Relaxed structures: Pnma Pd3B(010) on P3121 GaPO4(10-10)

2 cells of Pd3B(010) on 1 of GaPO4(10-10), with [001] along [1-210]; the film is strained by +0.8% and −0.2% in the plane and +0.0% along its normal. The learned potential PET-MAD placed the film on the substrate, for up to three pairs of terminations. DFT then relaxed up to 6 Å on each side of the interface, with the rest of the substrate held and the rest of the film rigid, and the same atoms of each slab alone.

The interface (16 B, 15 Ga, 60 O, 15 P and 48 Pd atoms), relaxed in r2SCAN+rVV10:
154
Lattice="4.8423 0 0 0 11.0317 0 0 0 51.2" pbc="T T F"
O 4.493 2.232 6.706
O 2.364 1.399 7.841
P 3.863 1.833 7.95
O 4.492 0.606 8.739
Ga 1.389 0.32 8.823
O 3.604 8.827 9.023
O 3.915 2.981 9.059
P 2.81 9.055 10.226
O 1.82 10.299 10.172
Ga 3.429 2.827 10.736
O 1.912 7.865 10.652
O 1.737 2.086 10.899
O 3.676 9.445 11.511
O 3.671 4.29 11.716
O 4.412 1.424 11.93
O 4.296 6.685 12.037
Ga 1.127 7.382 12.178
P 1.09 1.75 12.255
P 3.524 5.516 12.629
Ga 3.424 10.819 12.604
O 2.058 5.906 12.812
O 1.767 0.549 12.901
O 1.188 2.978 13.145
O 1.146 8.8 13.363
O 4.077 5.123 14.011
O 4.194 10.399 14.202
Ga 0.229 3.677 14.535
P 0.236 9.193 14.535
O 4.194 7.987 14.868
O 4.077 2.231 15.059
O 1.139 9.586 15.707
O 1.246 4.31 15.903
O 2.047 1.446 16.231
O 1.823 6.722 16.237
P 3.514 1.839 16.427
Ga 3.517 7.354 16.433
Ga 1.096 0 16.83
P 1.093 5.516 16.836
O 4.245 0.633 17.027
O 4.468 5.908 17.032
O 3.668 3.044 17.36
O 3.561 8.8 17.556
O 1.656 5.123 18.204
O 1.773 10.399 18.395
Ga 2.65 3.677 18.728
P 2.657 9.193 18.728
O 1.773 7.987 19.061
O 1.656 2.231 19.252
O 3.561 9.586 19.901
O 3.668 4.31 20.097
O 4.468 1.446 20.425
O 4.245 6.722 20.43
P 1.093 1.839 20.621
Ga 1.096 7.354 20.627
Ga 3.517 0 21.024
P 3.514 5.516 21.029
O 1.823 0.633 21.22
O 2.047 5.908 21.226
O 1.246 3.044 21.553
O 1.139 8.8 21.75
O 4.077 5.123 22.398
O 4.194 10.399 22.589
Ga 0.229 3.677 22.922
P 0.236 9.193 22.922
O 4.194 7.987 23.255
O 4.077 2.231 23.446
O 1.243 4.409 24.242
O 1.909 6.857 24.228
O 1.082 9.507 24.155
O 2.131 0.99 24.258
P 3.403 1.694 24.715
Ga 3.518 7.495 24.87
P 1.265 5.722 25.025
Ga 1.062 10.94 25.27
O 4.659 6.093 25.431
O 4.315 0.745 25.497
O 2.94 2.802 25.652
O 3.466 8.771 26.167
O 2.192 5.578 26.261
Ga 3.375 4.24 26.594
O 1.693 10.42 26.876
O 0.362 3.89 26.971
P 2.56 9.234 27.355
O 1.622 8.049 27.721
O 3.422 4.114 28.518
P 0.17 4.215 28.474
O 3.397 9.686 28.54
O 0.405 5.734 28.733
Ga 1.688 7.002 29.256
O 0.868 3.275 29.393
Pd 3.604 0.451 30.505
Pd 3.584 5.973 30.547
Pd 3.065 8.771 30.517
Pd 2.77 3.226 30.606
B 4.054 2.078 31.811
Pd 1.265 6.81 31.798
Pd 1.221 1.262 31.885
Pd 0.344 4.018 31.897
B 4.12 7.576 31.893
Pd 0.492 9.55 31.874
B 2.398 10.385 31.855
B 2.311 4.86 31.981
Pd 3.615 0.487 33.201
Pd 2.934 8.775 33.212
Pd 2.874 3.225 33.262
Pd 3.626 6.002 33.256
Pd 0.456 2.461 34.321
Pd 1.198 5.222 34.295
Pd 0.495 7.971 34.295
Pd 1.2 10.736 34.312
B 4.787 0.85 35.656
Pd 2.809 1.677 35.656
B 1.726 3.608 35.657
Pd 3.703 4.436 35.657
B 4.787 6.366 35.656
Pd 2.809 7.193 35.656
B 1.726 9.124 35.657
Pd 3.703 9.952 35.657
Pd 0.477 2.415 37.017
Pd 1.193 5.173 37.017
Pd 0.477 7.93 37.017
Pd 1.193 10.689 37.017
Pd 3.614 0.457 38.101
Pd 2.896 3.214 38.101
Pd 3.614 5.973 38.101
Pd 2.896 8.73 38.101
Pd 1.279 1.194 39.461
B 4.143 2.023 39.461
Pd 0.387 3.954 39.461
B 2.366 4.782 39.461
Pd 1.279 6.71 39.461
B 4.143 7.539 39.461
Pd 0.387 9.47 39.461
B 2.366 10.298 39.461
Pd 3.599 0.439 40.826
Pd 2.908 3.196 40.825
Pd 3.599 5.955 40.826
Pd 2.908 8.712 40.825
Pd 0.491 2.389 41.853
Pd 1.175 5.147 41.852
Pd 0.491 7.905 41.853
Pd 1.175 10.663 41.852
B 4.794 0.802 43.222
B 1.713 3.56 43.223
B 4.794 6.318 43.222
B 1.713 9.076 43.223
Pd 2.844 1.642 43.294
Pd 3.663 4.399 43.292
Pd 2.844 7.157 43.294
Pd 3.663 9.915 43.292
Pd 0.46 2.451 44.522
Pd 1.201 5.21 44.52
Pd 0.46 7.967 44.522
Pd 1.201 10.726 44.52

The strained slab of Pnma Pd3B(010) alone (16 B and 48 Pd atoms), relaxed in r2SCAN+rVV10:
64
Lattice="4.8423 0 0 0 11.0317 0 0 0 28" pbc="T T F"
Pd 3.622 0.491 7.025
Pd 2.887 3.25 7.025
Pd 3.622 6.007 7.025
Pd 2.887 8.766 7.025
Pd 1.254 1.289 8.289
B 4.145 2.126 8.321
Pd 0.414 4.047 8.289
B 2.365 4.884 8.323
Pd 1.253 6.805 8.29
B 4.145 7.641 8.321
Pd 0.414 9.563 8.289
B 2.365 10.4 8.323
Pd 3.617 0.524 9.689
Pd 2.895 3.282 9.689
Pd 3.617 6.04 9.689
Pd 2.895 8.798 9.689
Pd 0.469 2.505 10.746
Pd 1.202 5.263 10.745
Pd 0.469 8.021 10.746
Pd 1.202 10.778 10.746
B 4.788 0.895 12.097
Pd 2.81 1.722 12.096
B 1.727 3.653 12.098
Pd 3.704 4.482 12.098
B 4.788 6.411 12.097
Pd 2.81 7.238 12.096
B 1.727 9.169 12.098
Pd 3.704 9.998 12.098
Pd 0.478 2.46 13.458
Pd 1.194 5.218 13.458
Pd 0.478 7.976 13.458
Pd 1.194 10.734 13.458
Pd 3.615 0.503 14.541
Pd 2.897 3.26 14.542
Pd 3.615 6.019 14.541
Pd 2.897 8.775 14.542
Pd 1.28 1.24 15.901
B 4.144 2.068 15.901
Pd 0.388 3.999 15.902
B 2.367 4.827 15.901
Pd 1.28 6.756 15.901
B 4.144 7.584 15.901
Pd 0.388 9.515 15.902
B 2.367 10.343 15.901
Pd 3.6 0.484 17.266
Pd 2.909 3.241 17.266
Pd 3.6 6 17.266
Pd 2.909 8.757 17.266
Pd 0.492 2.435 18.294
Pd 1.176 5.192 18.293
Pd 0.492 7.95 18.294
Pd 1.176 10.708 18.293
B 4.795 0.847 19.663
Pd 2.845 1.687 19.734
B 1.714 3.605 19.664
Pd 3.664 4.445 19.733
B 4.795 6.363 19.663
Pd 2.845 7.203 19.734
B 1.714 9.121 19.664
Pd 3.664 9.961 19.733
Pd 0.461 2.496 20.962
Pd 1.202 5.255 20.961
Pd 0.461 8.012 20.962
Pd 1.202 10.771 20.961
